Computed properties of La2Lu2Ge2O (I4/mmm)

This crystal was built from La2Y2Ge2O (I4/mmm; itself a constructed crystal) by replacing Y by Lu.

The geometry is from PBEsol (our DFT code, 420 eV cutoff) under symmetry constraints. Values from the hybrid HSE06 (our DFT code), the machine-learned potential SevenNet-0 and r2SCAN (our DFT code) follow a separate relaxation.

Computing times, on virtual CPUs of a shared AMD EPYC server
Method | k-points | One run
PBEsol (our DFT code) | 8×8×8 | 55 s on 1 CPU
r2SCAN (our DFT code) | 8×8×8 | 54 s on 1 CPU
mBEEF (VASP) | 8×8×8 | not given
HSE06 (our DFT code) | 7×7×7 | 2.3 min on 16 CPUs
SevenNet-0 | n/a | under 1 s on 1 CPU
One run is the wall time to compute the 7-atom cell from scratch, at fixed geometry with those k-points, plus any analysis of its bands, orbitals and charges, which differs between methods.

HSE06 tends to make a metal's bands too wide and its moments too large, so a GGA is often nearer to measurement. The density of states is a broadened average over interpolated bands, and can be 20% or more from the value at the Fermi level itself.

Property | PBEsol | HSE06 | SevenNet-0 | r2SCAN
Formation energy (eV/atom) | −1.470 | −1.532 | −1.507 | −1.588
Volume per atom (Å³) | 22.60 | 23.54 | 23.65 | 23.36
Bulk modulus (GPa) | 83 | n/a | 75 | 82
Density of states at E_F (states/eV per atom) | 0.97 | 0.75 | n/a | 0.94
Shear modulus (GPa) | 47 | n/a | 23 | 47
Debye temperature from elasticity (K) | 278 | n/a | 199 | 281
Highest phonon at Γ (cm⁻¹) | 433 | n/a | 268 | 414

It has no band gap in PBEsol, and the states at the Fermi level are mainly La d and Lu d. It has none in HSE06 either.

At 0 K, PBEsol finds no imaginary vibration at the zone centre, though SevenNet-0 finds it unstable, with imaginary vibration at the zone centre (down to 77i cm⁻¹).

{"space_group": "I4/mmm (No. 139)", "abc_angstrom": [4.445, 4.445, 16.018], "angles": [90, 90, 90], "sites": [["O", "2a", 0, 0, 0], ["Ge", "4e", 0, 0, 0.3734], ["Lu", "4c", 0, 0.5, 0], ["La", "4e", 0, 0, 0.1745]]}